Relaxed surfaces of In3Al5O12 (Ia-3d)

Miller indices refer to the conventional cell with roughly a = 12.0 Å. A slab's termination, or an adsorbate's site, needn't be the most stable one. Unless it was free, the lattice is the bulk crystal's, which may come from another functional.

A (100) slab with AlIn7O10 beyond the crystal's formula (Al76In52O190), relaxed in r2SCAN:
318
Lattice="16.7353 0 0 0 16.7353 0 0 0 26.1737" pbc="T T F"
In 1.764 10.195 6.788
O 11.088 3.932 7.175
O 8.843 9.434 7.152
O 8.9 0.502 7.331
O 0.466 0.912 7.291
O 3.69 3.481 7.269
O 12.039 12.027 7.271
In 2.142 2.112 7.377
In 10.186 2.147 7.365
In 10.546 10.554 7.353
O 3.828 12.349 7.477
O 0.394 8.543 7.567
O 6.923 3.26 8.028
O 15.269 11.535 8.024
O 9.168 14.036 7.978
O 14.068 1.074 8.087
O 11.373 6.867 8.126
O 5.708 9.268 8.072
O 3.234 15.275 8.073
O 1.001 5.563 8.166
Al 7.432 9.639 8.245
O 16.315 14.185 8.172
Al 5.165 3.164 8.285
O 4.733 6.553 8.345
Al 13.525 11.547 8.266
Al 9.31 15.765 8.33
Al 15.829 1.03 8.436
O 15.054 4.703 8.368
O 14.172 7.541 8.415
O 13.294 9.837 8.432
O 13.383 15.077 8.442
O 5.116 1.432 8.544
Al 11.299 5.118 8.483
O 7.705 6.007 8.454
O 7.238 11.452 8.468
O 5.992 15.837 8.527
O 11.049 15.85 8.51
In 15.47 9.308 8.568
In 5.032 11.235 8.634
Al 3.352 13.574 8.58
In 11.63 13.78 8.607
Al 12.674 0 8.734
In 7.225 1.048 8.7
In 3.07 5.244 8.738
Al 0.899 7.273 8.654
Al 16.73 12.497 8.705
In 1.172 15.54 8.668
In 13.749 3.092 8.824
In 9.359 7.352 8.767
Al 4.287 8.245 8.817
Al 12.53 8.206 8.758
Al 8.481 12.661 8.807
Al 4.307 16.567 8.782
O 11.679 1.654 8.85
Al 16.716 4.219 8.901
Al 8.196 4.28 8.897
O 0.891 10.954 8.874
O 2.644 0.798 8.979
O 10.902 9.217 8.982
O 3.408 9.84 9.022
O 9.945 11.715 9.048
O 1.625 3.307 9.07
O 9.112 2.592 9.151
O 15.902 2.554 9.306
O 2.563 7.412 9.297
O 1.718 13.442 9.307
O 9.809 5.1 9.445
O 12.581 4.696 9.639
O 16.171 16.518 9.647
O 4.753 4.15 9.722
O 7.913 8.665 9.652
O 13.151 12.595 9.662
In 14.875 14.574 9.759
O 8.355 16.117 9.788
In 6.138 6.136 9.915
In 14.638 6.184 9.897
O 4.553 13.344 9.908
O 16.471 7.474 9.976
Al 2.087 10.414 10.017
Al 10.501 2.071 10.139
Al 2.156 2.014 10.157
Al 10.445 10.443 10.168
In 6.231 14.703 10.228
O 16.07 12.745 10.394
O 8.03 13.246 10.442
O 7.482 4.393 10.528
O 12.726 7.856 10.527
O 4.919 8.062 10.528
O 12.963 16.692 10.502
O 16.522 4.782 10.602
O 4.403 16.186 10.569
O 15.591 9.827 10.842
O 10.99 13.693 10.832
O 7.219 1.468 10.941
O 5.288 11.066 10.94
O 1.544 15.666 10.949
O 13.655 2.765 11.048
O 2.687 5.193 11.035
O 9.87 7.507 10.954
O 10.122 0.763 11.248
O 1.583 9.192 11.219
O 2.589 11.646 11.237
O 0.872 1.613 11.273
O 3.435 2.378 11.287
O 10.954 3.261 11.317
O 9.153 10.244 11.331
O 11.715 10.898 11.272
Al 8.402 0.017 11.535
Al 8.363 8.495 11.49
Al 15.68 11.463 11.513
Al 12.557 12.567 11.452
In 1.143 13.482 11.52
Al 0.027 16.65 11.482
Al 13.553 1.114 11.647
In 15.804 3.022 11.599
Al 4.2 4.11 11.574
Al 12.514 4.257 11.561
In 9.321 5.334 11.616
In 3.048 7.376 11.573
Al 16.689 8.321 11.618
Al 5.23 9.412 11.601
Al 4.225 12.541 11.633
Al 9.382 13.653 11.579
Al 7.273 3.107 11.662
Al 1.058 5.221 11.722
Al 11.469 7.393 11.651
Al 3.137 15.647 11.675
In 11.559 15.687 11.745
O 14.073 5.247 11.828
O 7.568 6.789 11.802
In 13.65 9.323 11.803
In 7.267 11.604 11.849
O 13.333 14.238 11.787
O 15.896 15.027 11.774
In 5.242 0.963 11.87
O 5.126 5.681 11.889
O 6.734 15.864 12.033
O 15.24 0.912 12.1
O 11.439 5.712 12.147
O 14.033 11.532 12.139
O 5.889 13.348 12.127
O 15.065 7.695 12.221
O 6.887 9.471 12.181
O 0.983 6.862 12.342
O 3.191 13.998 12.261
O 9.375 15.267 12.255
O 5.668 3.063 12.373
O 0.18 11.828 12.726
O 8.542 3.611 12.767
O 0.735 3.911 12.846
O 3.932 9.126 12.755
O 3.499 0.097 12.908
O 12.395 0.798 12.922
O 11.852 8.593 12.879
O 9.039 12.495 12.851
Al 14.62 14.631 12.907
Al 6.335 6.309 13.013
In 2.092 2.047 13.087
In 10.46 2.126 13.087
In 2.092 10.428 13.087
In 10.46 10.533 13.087
Al 14.584 6.309 13.161
O 0.685 0.097 13.266
O 8.524 0.798 13.252
O 3.448 3.911 13.327
O 9.067 8.593 13.294
O 11.88 12.495 13.323
Al 6.299 14.631 13.267
O 12.377 3.611 13.407
O 0.252 9.126 13.418
O 4.004 11.828 13.447
O 15.251 3.063 13.801
O 3.201 6.862 13.831
O 0.993 13.998 13.912
O 11.544 15.267 13.919
O 9.48 5.712 14.027
O 5.855 7.695 13.953
O 14.032 9.471 13.993
O 6.886 11.532 14.035
O 15.031 13.348 14.046
O 5.679 0.912 14.074
O 14.186 15.864 14.141
In 15.677 0.963 14.303
O 6.846 5.247 14.345
O 15.793 5.681 14.284
In 13.652 11.604 14.325
O 13.351 6.789 14.372
In 7.269 9.323 14.371
O 7.586 14.238 14.387
O 5.023 15.027 14.399
In 9.36 15.687 14.428
Al 7.366 1.114 14.527
Al 13.646 3.107 14.512
Al 3.126 5.221 14.451
Al 9.45 7.393 14.523
Al 16.694 12.541 14.541
Al 1.047 15.647 14.499
Al 12.518 0.017 14.639
In 5.115 3.022 14.574
Al 16.719 4.11 14.6
Al 8.405 4.257 14.612
In 11.599 5.334 14.558
In 1.136 7.376 14.6
Al 4.23 8.321 14.556
Al 15.69 9.412 14.573
Al 11.537 13.653 14.595
Al 12.557 8.495 14.684
Al 5.239 11.463 14.661
Al 8.362 12.567 14.722
In 3.041 13.482 14.654
Al 4.157 16.65 14.692
O 11.766 10.244 14.843
O 10.797 0.763 14.926
O 3.312 1.613 14.9
O 0.748 2.378 14.887
O 9.965 3.261 14.857
O 9.204 10.898 14.902
O 1.595 11.646 14.936
O 2.601 9.192 14.955
O 7.265 2.765 15.125
O 1.497 5.193 15.138
O 13.7 1.468 15.232
O 11.049 7.507 15.219
O 15.631 11.066 15.234
O 2.639 15.666 15.224
O 5.328 9.827 15.331
O 9.929 13.693 15.342
O 13.437 4.393 15.646
O 4.397 4.782 15.572
O 8.193 7.856 15.647
O 16.001 8.062 15.646
O 16.516 16.186 15.605
O 12.889 13.246 15.731
O 7.956 16.692 15.671
O 4.849 12.745 15.78
In 14.688 14.703 15.946
Al 2.028 2.014 16.016
Al 10.418 2.071 16.035
Al 10.474 10.443 16.006
O 4.448 7.474 16.198
Al 2.097 10.414 16.156
In 14.781 6.136 16.259
In 6.281 6.184 16.277
O 16.366 13.344 16.266
In 6.044 14.574 16.414
O 12.564 16.117 16.386
O 16.167 4.15 16.452
O 8.338 4.696 16.535
O 13.006 8.665 16.521
O 7.768 12.595 16.512
O 4.748 16.518 16.526
O 11.11 5.1 16.729
O 5.018 2.554 16.868
O 1.621 7.412 16.876
O 2.465 13.442 16.867
O 11.807 2.592 17.023
O 2.559 3.307 17.104
O 10.975 11.715 17.125
O 1.54 0.798 17.195
O 10.018 9.217 17.192
O 0.776 9.84 17.151
O 9.24 1.654 17.323
In 7.17 3.092 17.349
Al 4.203 4.219 17.273
Al 12.723 4.28 17.276
O 3.293 10.954 17.3
Al 8.245 0 17.439
In 1.114 5.244 17.436
In 11.56 7.352 17.406
Al 8.389 8.206 17.415
Al 16.632 8.245 17.356
Al 12.438 12.661 17.366
Al 16.612 16.567 17.392
In 13.694 1.048 17.474
Al 3.284 7.273 17.519
In 15.887 11.235 17.54
Al 4.189 12.497 17.469
In 3.012 15.54 17.506
O 15.803 1.432 17.629
In 5.449 9.308 17.606
Al 0.832 13.574 17.594
In 9.289 13.78 17.566
O 14.927 15.837 17.647
Al 5.09 1.03 17.738
Al 9.62 5.118 17.691
O 13.214 6.007 17.72
O 7.625 9.837 17.742
O 13.681 11.452 17.705
O 7.536 15.077 17.732
O 9.87 15.85 17.664
O 5.865 4.703 17.806
O 16.186 6.553 17.828
O 6.747 7.541 17.759
Al 11.609 15.765 17.844
Al 15.754 3.164 17.889
Al 13.488 9.639 17.929
Al 7.394 11.547 17.908
O 3.183 5.563 18.008
O 9.546 6.867 18.048
O 4.604 14.185 18.002
O 6.851 1.074 18.087
O 13.996 3.26 18.145
O 15.211 9.268 18.102
O 5.65 11.535 18.15
O 0.95 15.275 18.101
O 11.751 14.036 18.196
O 3.79 8.543 18.607
O 0.356 12.349 18.697
O 12.019 0.502 18.843
In 2.042 2.112 18.797
In 10.733 2.147 18.808
In 10.373 10.554 18.821
O 3.718 0.912 18.883
O 0.494 3.481 18.904
O 8.88 12.027 18.902
O 9.832 3.932 18.999
O 12.076 9.434 19.022
In 2.42 10.195 19.386

A (100) slab with Al3In7O12 beyond the crystal's formula (Al38In28O96, net moment 2 μB), relaxed in r2SCAN:
162
Lattice="11.8337 0 0 0 11.8337 0 0 0 29.1321" pbc="T T F"
In 4.284 2.768 7.557
O 2.351 3.343 8.451
In 5.879 8.725 8.631
In 0.361 3.011 8.815
O 11.63 0.924 8.875
O 5.976 6.494 8.901
O 0.184 5.194 9.009
O 5.682 11.061 9.051
O 8.266 4.349 9.377
O 9.24 10.551 9.518
O 3.291 1.127 9.608
O 2.645 7.154 9.612
Al 10.329 0.105 9.79
O 4.729 3.576 9.786
Al 7.295 5.735 9.819
O 1.396 9.78 9.833
O 10.68 8.21 9.86
O 8.906 1.265 9.951
Al 1.468 5.913 10.04
In 10.428 6.083 10.105
O 8.515 6.989 10.096
Al 4.515 11.828 10.136
In 1.474 0.057 10.208
Al 2.983 2.947 10.178
Al 8.929 3.015 10.234
In 4.389 5.897 10.175
Al 9.034 8.825 10.204
In 7.422 11.504 10.153
Al 2.897 8.889 10.34
O 7.213 9.245 10.347
O 10.632 3.388 10.412
O 4.679 8.401 10.432
O 1.265 2.349 10.701
O 2.583 4.739 10.812
O 3.475 10.659 10.947
O 5.716 0.778 11.247
O 11.312 11.409 11.21
O 6.342 5.267 11.287
O 0.399 6.517 11.319
In 0.071 8.968 11.342
In 5.788 3.021 11.575
Al 5.97 8.846 11.552
Al 11.771 2.916 11.659
O 8.207 3.131 11.888
O 3.608 2.622 11.965
O 2.288 8.542 12.003
O 9.359 9.099 11.972
O 9.963 5.581 12.328
O 4.178 6.287 12.436
O 7.761 11.536 12.414
O 1.707 0.35 12.524
O 6.601 7.658 12.677
O 5.492 10.076 12.708
O 11.047 1.768 12.771
O 0.478 4.142 12.783
Al 11.729 0.005 13.037
Al 8.819 4.416 13.012
Al 5.948 5.928 13.019
Al 11.791 5.938 13.024
Al 5.932 0.028 13.081
Al 2.915 1.488 13.111
In 2.964 4.435 13.061
Al 2.979 7.388 13.099
Al 8.848 10.322 13.115
In 2.926 10.379 13.094
In 8.924 7.388 13.222
In 8.799 1.47 13.302
O 0.497 10.068 13.301
O 5.337 4.155 13.436
O 11.162 7.647 13.419
O 6.524 1.745 13.555
O 4.138 0.339 13.683
O 7.699 5.576 13.695
O 1.782 6.224 13.664
O 10.013 11.455 13.763
O 2.314 2.66 14.281
O 9.425 3.364 14.278
O 3.608 8.553 14.259
O 8.214 9.224 14.339
Al 11.799 8.877 14.486
Al 5.915 2.993 14.646
In 11.794 2.998 14.566
In 5.927 8.865 14.566
O 5.568 6.578 14.793
O 0.298 0.644 14.851
O 11.428 5.367 14.855
O 6.239 11.184 14.873
O 3.337 4.779 15.369
O 9.216 7.094 15.437
O 2.619 10.654 15.45
O 8.568 1.177 15.468
O 1.213 8.268 15.577
O 7.145 3.63 15.714
O 10.637 9.455 15.696
O 4.724 2.461 15.831
In 1.488 5.993 15.83
In 7.404 5.868 15.91
Al 1.471 0.043 16.021
In 4.413 0.032 16.038
Al 4.47 5.944 16.018
Al 7.404 11.813 16.033
Al 8.854 3.001 16.108
Al 2.953 3.063 16.095
Al 10.377 5.973 16.12
Al 8.864 8.844 16.113
Al 2.93 8.86 16.051
In 10.357 11.828 16.071
O 10.651 2.481 16.349
O 1.191 3.745 16.362
O 4.716 9.3 16.424
O 7.134 8.191 16.455
O 2.609 1.252 16.608
O 3.256 7.031 16.718
O 8.505 10.614 16.696
O 9.211 4.829 16.804
O 6.25 0.67 17.13
O 5.693 5.433 17.16
O 11.661 6.585 17.244
O 0.336 11.184 17.167
Al 0.042 3.021 17.473
Al 5.946 8.822 17.58
In 11.771 9.004 17.557
O 8.276 2.559 17.813
In 5.824 2.887 17.79
O 9.525 8.45 17.845
O 3.383 3.48 17.922
O 2.18 9.077 17.885
O 4.133 11.317 18.185
O 10.053 0.376 18.32
O 0.609 1.693 18.431
O 11.404 4.16 18.72
O 6.391 10.113 18.701
Al 5.904 0.062 18.792
O 5.547 7.579 18.785
In 2.901 1.485 18.924
Al 5.967 5.758 18.928
Al 11.777 5.863 18.898
In 8.709 4.364 19.027
O 7.803 6.277 19.036
In 3.288 7.37 18.979
Al 2.965 10.277 18.996
In 8.895 10.403 18.957
Al 0.011 11.809 18.954
Al 8.88 1.49 19.092
O 1.694 5.887 19.182
O 5.012 1.562 19.299
O 6.582 4.112 19.272
Al 2.854 4.463 19.342
Al 9.057 7.497 19.313
O 11.216 10.063 19.347
O 7.638 0.314 19.52
O 1.832 11.501 19.524
O 4.241 5.552 19.614
O 10.443 6.526 19.755
O 9.598 2.775 20.123
O 3.731 9.11 20.081
O 8.298 8.817 20.231
In 11.781 2.597 20.317
O 2.034 3.162 20.257
In 6.067 8.913 20.501
O 11.449 0.607 20.681
In 0.19 10.508 21.575

A (100) slab with AlIn9O12 beyond the crystal's formula (Al76In54O192, net moment 2 μB), relaxed in r2SCAN:
322
Lattice="16.7353 0 0 0 16.7353 0 0 0 29.1321" pbc="T T F"
In 7.413 4.913 7.462
O 9.133 3.86 8.363
In 2.099 2.066 8.65
O 12.059 11.827 8.728
O 2.712 12.286 8.684
In 10.238 2.219 8.81
O 0.516 8.85 8.803
O 8.837 9.214 8.804
In 1.787 10.506 8.844
O 9.086 0.391 8.945
O 0.362 0.698 8.945
In 10.504 10.471 8.864
O 3.824 3.59 9.027
O 11.926 3.718 8.985
O 0.545 5.662 9.385
O 11.569 6.851 9.524
O 15.278 11.599 9.521
O 13.947 0.877 9.578
O 6.846 3.102 9.553
O 7.882 5.857 9.605
O 5.668 9.486 9.566
O 9.393 13.969 9.577
O 3.032 15.223 9.652
Al 0.89 7.333 9.772
Al 13.522 11.493 9.769
O 5.833 16.121 9.791
Al 15.673 1.109 9.879
O 5.059 6.758 9.855
Al 7.426 9.411 9.916
O 6.674 13.199 9.887
O 16.117 14.347 9.881
O 13.183 14.892 9.918
O 15.542 2.964 9.991
Al 11.618 5.139 10.004
O 2.647 7.374 9.951
O 14.325 7.406 9.966
O 13.474 9.748 9.974
Al 2.914 13.48 9.995
Al 9.376 15.705 9.992
Al 5.173 3.129 10.094
Al 8.461 4.127 10.093
In 3.379 5.391 10.054
In 9.511 7.234 10.139
In 7.251 1.016 10.17
In 13.39 2.861 10.213
Al 0.052 4.233 10.226
Al 12.666 8.152 10.239
Al 4.273 8.36 10.195
In 15.589 9.402 10.164
In 11.481 13.584 10.233
In 0.981 15.744 10.195
O 3.241 9.94 10.314
In 5.4 11.512 10.287
Al 4.171 16.591 10.325
Al 12.614 16.563 10.326
O 2.633 0.88 10.44
O 11.648 1.468 10.425
O 1.5 3.282 10.399
Al 16.551 12.64 10.382
Al 8.35 12.657 10.355
O 10.997 9.149 10.463
O 9.994 11.694 10.537
O 0.721 10.952 10.639
O 9.154 2.499 10.673
O 7.531 10.987 10.685
O 10.981 15.746 10.709
O 5.076 1.54 10.849
O 10.04 5.073 10.81
O 1.436 13.438 10.968
O 7.757 8.167 11.141
O 4.201 13.029 11.13
O 12.916 4.841 11.238
O 16.694 7.74 11.248
O 13.067 12.419 11.211
O 15.976 0.067 11.315
O 4.931 4.407 11.303
In 6.463 6.185 11.265
O 8.177 15.999 11.28
In 6.271 14.684 11.373
In 14.672 14.699 11.429
Al 2.062 2.11 11.58
Al 2.112 10.417 11.614
Al 10.499 10.388 11.638
Al 10.471 1.963 11.652
In 14.63 6.305 11.658
O 7.71 4.409 11.825
O 16.385 4.824 11.892
O 12.759 7.784 12.022
O 4.585 8.278 11.962
O 15.824 12.801 12.012
O 4.397 15.97 12.003
O 13.206 16.504 12.043
O 8.18 13.197 12.053
O 2.636 5.318 12.285
O 9.884 7.337 12.406
O 15.571 9.838 12.407
O 1.476 15.866 12.442
O 7.347 1.474 12.456
O 13.665 2.663 12.466
O 5.277 11.074 12.487
O 11.069 13.547 12.508
O 0.736 1.81 12.725
O 1.733 9.121 12.731
O 9.192 10.013 12.741
O 10.073 0.702 12.777
O 3.256 2.633 12.751
O 11.003 3.222 12.757
O 11.773 10.719 12.79
O 2.596 11.591 12.798
Al 7.319 3.147 12.988
Al 4.168 4.255 13.005
In 9.465 5.156 12.983
Al 1.018 5.266 13.001
Al 8.366 8.309 12.969
Al 0.025 8.37 13.001
Al 12.585 12.472 13.033
Al 4.151 12.575 13.037
Al 16.704 0.092 13.063
In 5.263 1.002 13.065
Al 12.584 4.168 13.117
Al 11.482 7.297 13.128
Al 5.182 9.436 13.109
In 7.367 11.471 13.097
Al 15.632 11.479 13.114
In 0.959 13.665 13.11
Al 3.087 15.713 13.123
In 11.508 15.654 13.139
Al 8.351 16.686 13.069
Al 13.623 1.034 13.173
In 3.175 7.308 13.245
Al 9.444 13.563 13.185
In 15.661 3.189 13.339
O 7.522 6.653 13.283
In 13.606 9.323 13.333
O 5.767 13.457 13.314
O 4.912 5.916 13.417
O 13.468 14.109 13.366
O 15.952 15.123 13.431
O 14.221 5.008 13.524
O 15.085 7.508 13.458
O 6.709 15.921 13.462
O 5.667 3.213 13.623
O 11.519 5.628 13.645
O 6.862 9.285 13.605
O 3.079 14.039 13.648
O 1.017 6.877 13.688
O 15.244 1.061 13.824
O 14.027 11.444 13.826
O 9.356 15.2 13.783
O 8.555 3.529 14.193
O 0.174 11.925 14.233
O 3.471 0.272 14.263
O 12.345 0.725 14.316
O 0.689 4.097 14.274
O 9.087 12.291 14.329
Al 6.26 6.279 14.45
O 11.864 8.453 14.384
O 4.031 9.116 14.391
In 10.46 2.026 14.566
In 2.092 2.149 14.566
In 10.46 10.417 14.566
In 2.092 10.463 14.566
Al 6.243 14.624 14.559
Al 14.676 14.624 14.573
Al 14.659 6.279 14.682
O 9.055 8.453 14.748
O 0.153 9.116 14.741
O 8.574 0.725 14.816
O 11.832 12.291 14.803
O 0.713 0.272 14.869
O 12.364 3.529 14.939
O 3.495 4.097 14.858
O 4.01 11.925 14.899
O 5.675 1.061 15.308
O 6.892 11.444 15.306
O 11.563 15.2 15.349
O 3.166 6.877 15.444
O 15.252 3.213 15.509
O 9.4 5.628 15.487
O 14.057 9.285 15.527
O 1.105 14.039 15.484
O 6.698 5.008 15.608
O 16.007 5.916 15.715
O 5.834 7.508 15.674
O 4.968 15.123 15.701
O 14.211 15.921 15.67
In 5.258 3.189 15.793
O 13.397 6.653 15.849
In 7.313 9.323 15.799
O 15.152 13.457 15.818
O 7.451 14.109 15.766
In 1.008 7.308 15.887
Al 11.475 13.563 15.947
Al 7.297 1.034 15.959
Al 8.335 4.168 16.015
Al 9.438 7.297 16.004
Al 15.737 9.436 16.023
Al 5.287 11.479 16.018
In 13.552 11.471 16.035
In 3.225 13.665 16.022
Al 1.097 15.713 16.009
In 9.412 15.654 15.994
Al 4.215 0.092 16.069
In 15.656 1.002 16.067
Al 13.6 3.147 16.144
Al 0.016 4.255 16.127
In 11.455 5.156 16.149
Al 3.166 5.266 16.131
Al 4.158 8.37 16.131
Al 8.334 12.472 16.099
Al 0.033 12.575 16.095
Al 12.568 16.686 16.063
Al 12.553 8.309 16.163
O 9.146 10.719 16.342
O 1.588 11.591 16.334
O 10.846 0.702 16.355
O 3.448 1.81 16.408
O 0.928 2.633 16.381
O 9.917 3.222 16.375
O 2.451 9.121 16.401
O 11.727 10.013 16.391
O 15.642 11.074 16.645
O 9.851 13.547 16.624
O 13.573 1.474 16.676
O 7.254 2.663 16.666
O 11.035 7.337 16.726
O 5.348 9.838 16.725
O 2.707 15.866 16.69
O 1.548 5.318 16.847
O 8.161 7.784 17.11
O 5.095 12.801 17.12
O 12.739 13.197 17.079
O 16.522 15.97 17.129
O 7.713 16.504 17.089
O 4.534 4.824 17.241
O 16.334 8.278 17.17
O 13.209 4.409 17.307
Al 10.448 1.963 17.48
In 6.289 6.305 17.474
Al 2.071 10.417 17.518
Al 10.42 10.388 17.494
Al 2.122 2.11 17.552
In 6.247 14.699 17.703
O 4.943 0.067 17.817
O 15.988 4.407 17.829
In 14.649 14.684 17.759
O 8.003 4.841 17.894
In 14.456 6.185 17.867
O 4.225 7.74 17.884
O 7.852 12.419 17.921
O 12.743 15.999 17.852
O 13.163 8.167 17.991
O 16.718 13.029 18.002
O 2.747 13.438 18.164
O 15.843 1.54 18.284
O 10.879 5.073 18.322
O 13.388 10.987 18.447
O 9.938 15.746 18.424
O 11.765 2.499 18.459
O 3.463 10.952 18.493
O 10.925 11.694 18.595
O 1.55 0.88 18.692
O 9.271 1.468 18.707
O 2.684 3.282 18.733
O 9.922 9.149 18.67
Al 4.368 12.64 18.75
O 0.943 9.94 18.819
In 15.519 11.512 18.845
Al 12.57 12.657 18.778
Al 0.013 16.591 18.807
Al 8.305 16.563 18.807
In 7.529 2.861 18.919
Al 4.132 4.233 18.906
Al 8.253 8.152 18.893
Al 16.646 8.36 18.937
In 9.438 13.584 18.899
In 3.203 15.744 18.937
In 13.668 1.016 18.962
Al 15.747 3.129 19.038
Al 12.458 4.127 19.04
In 11.408 7.234 18.993
In 5.33 9.402 18.968
O 5.377 2.964 19.141
Al 9.301 5.139 19.128
In 0.805 5.391 19.078
Al 1.27 13.48 19.137
Al 11.543 15.705 19.14
O 1.537 7.374 19.181
O 6.594 7.406 19.166
Al 13.493 9.411 19.216
O 7.445 9.748 19.158
O 14.245 13.199 19.245
O 7.736 14.892 19.215
Al 5.247 1.109 19.253
O 15.86 6.758 19.277
O 4.802 14.347 19.251
O 15.086 16.121 19.341
Al 3.293 7.333 19.36
Al 7.397 11.493 19.363
O 13.037 5.857 19.527
O 1.152 15.223 19.48
O 6.972 0.877 19.555
O 14.073 3.102 19.579
O 9.35 6.851 19.608
O 15.251 9.486 19.566
O 5.641 11.599 19.611
O 11.526 13.969 19.555
O 3.639 5.662 19.747
O 0.36 3.59 20.105
O 8.993 3.718 20.147
O 11.833 0.391 20.188
O 3.822 0.698 20.187
In 10.681 2.219 20.322
O 3.668 8.85 20.329
O 12.083 9.214 20.328
In 2.396 10.506 20.288
In 10.416 10.471 20.268
O 8.861 11.827 20.405
O 1.471 12.286 20.448
In 2.085 2.066 20.482
O 11.786 3.86 20.769
In 13.506 4.913 21.67

A (100) slab with Al3In5O12 beyond the crystal's formula (Al38In26O96), relaxed in r2SCAN:
160
Lattice="11.8337 0 0 0 11.8337 0 0 0 26.7618" pbc="T T F"
O 3.733 8.598 7.281
O 11.757 5.071 7.594
In 5.695 8.879 7.631
O 0.383 0.957 7.678
In 0.015 2.987 7.678
O 6.101 11.05 7.739
O 5.799 6.658 7.786
O 8.58 1.284 8.311
O 9.239 7.173 8.308
O 3.323 4.664 8.391
O 2.673 10.808 8.479
O 4.615 2.131 8.64
Al 10.474 5.948 8.596
Al 7.379 0.015 8.688
O 7.146 3.705 8.723
O 10.792 9.504 8.695
Al 4.471 6 8.771
Al 1.474 0.166 8.893
In 7.448 5.853 8.888
Al 3.162 9.064 8.885
In 4.497 0.037 9.02
In 10.332 0.014 8.983
O 9.398 4.66 9.016
Al 9.072 8.859 9.028
Al 8.755 2.948 9.069
In 1.571 5.66 9.059
O 8.595 10.637 9.073
Al 3.129 2.967 9.184
O 7.215 8.493 9.189
O 10.605 2.392 9.286
O 1.27 3.482 9.355
O 3.156 7.142 9.442
O 4.731 9.555 9.603
O 2.498 1.305 9.741
O 11.619 6.575 9.865
O 6.426 0.583 10.111
O 5.483 5.411 10.105
O 0.306 11.413 10.088
In 5.898 2.967 10.198
In 11.802 9.001 10.4
Al 11.788 2.967 10.46
Al 6.102 8.957 10.463
O 2.191 9.226 10.572
O 8.381 2.709 10.825
O 3.707 3.353 10.83
O 9.446 8.631 10.807
O 7.785 6.197 11.156
O 9.977 0.275 11.307
O 1.771 5.543 11.295
O 4.206 11.515 11.33
O 11.137 4.236 11.452
O 5.486 7.731 11.552
O 6.694 10.125 11.649
O 0.466 1.835 11.656
Al 5.948 5.929 11.807
Al 11.814 5.929 11.826
In 2.906 7.426 11.814
Al 2.955 10.357 11.782
Al 11.831 0.036 11.899
Al 5.995 0.054 11.913
Al 8.86 7.392 11.891
In 3.055 1.476 11.966
Al 8.894 1.494 11.966
In 8.82 4.439 12.017
Al 3.005 4.468 11.952
In 8.886 10.355 12.086
O 5.339 1.769 12.235
O 6.532 4.166 12.213
O 0.529 7.691 12.168
O 11.256 10.091 12.273
O 1.792 11.517 12.445
O 4.153 5.672 12.5
O 10.061 6.267 12.496
O 7.691 0.441 12.651
O 3.545 9.182 12.963
O 2.385 3.292 13.076
O 9.548 2.625 13.165
O 8.283 8.447 13.155
Al 5.938 2.97 13.354
In 11.786 3.006 13.381
In 5.949 8.843 13.381
Al 11.822 8.854 13.408
O 0.334 5.244 13.597
O 6.345 6.509 13.607
O 11.5 0.574 13.686
O 5.61 11.247 13.799
O 2.517 7.101 14.111
O 3.276 1.167 14.317
O 8.526 4.731 14.266
O 9.12 10.639 14.262
O 4.701 3.536 14.489
O 10.626 8.26 14.549
O 1.19 9.453 14.526
O 7.101 2.43 14.594
In 4.437 5.906 14.676
In 10.353 5.972 14.745
Al 1.464 5.898 14.796
Al 2.905 8.797 14.848
In 1.482 11.738 14.796
Al 10.324 11.787 14.81
In 7.367 0.052 14.947
Al 2.923 2.961 14.862
Al 8.863 2.978 14.936
Al 7.4 5.932 14.871
Al 4.435 0.003 14.98
Al 8.863 8.844 14.955
O 1.124 2.493 15.106
O 4.667 8.098 15.113
O 7.061 9.306 15.21
O 10.556 3.655 15.31
O 3.277 10.587 15.432
O 9.249 1.188 15.467
O 2.683 4.815 15.455
O 8.595 7.007 15.606
O 0.25 6.411 15.937
O 11.439 11.085 15.932
O 6.161 5.346 15.955
O 5.566 0.768 16.19
Al 11.825 3.004 16.301
Al 5.835 8.69 16.299
In 5.791 2.991 16.362
In 11.825 8.894 16.564
O 3.379 2.652 16.673
O 2.376 8.366 16.651
O 9.381 9.309 16.657
O 8.217 3.173 16.897
O 1.653 0.46 17.021
O 5.237 10.061 17.159
O 7.65 11.636 17.32
O 11.31 1.689 17.407
O 0.567 4.187 17.476
O 6.3 7.577 17.573
Al 11.825 11.663 17.578
In 9.132 1.387 17.703
O 10.133 5.394 17.746
Al 5.933 5.72 17.734
Al 0.01 6.037 17.693
O 4.155 6.197 17.689
In 2.922 10.295 17.742
In 2.945 4.46 17.779
Al 2.792 1.485 17.869
In 8.939 7.345 17.873
Al 5.728 11.63 17.877
O 11.087 7.646 18.039
Al 8.792 10.321 17.991
O 5.288 4.001 18.067
Al 2.944 7.413 18.073
O 0.828 10.177 18.122
Al 8.844 4.318 18.166
O 3.984 0.285 18.283
O 10.128 11.469 18.371
O 7.619 5.553 18.454
O 1.675 6.212 18.451
O 3.742 8.691 19.023
O 8.134 8.993 18.976
O 2.002 2.576 19.084
In 11.805 2.944 19.084
In 5.913 9.097 19.131
O 9.721 3.036 19.168
O 6.194 11.059 19.481
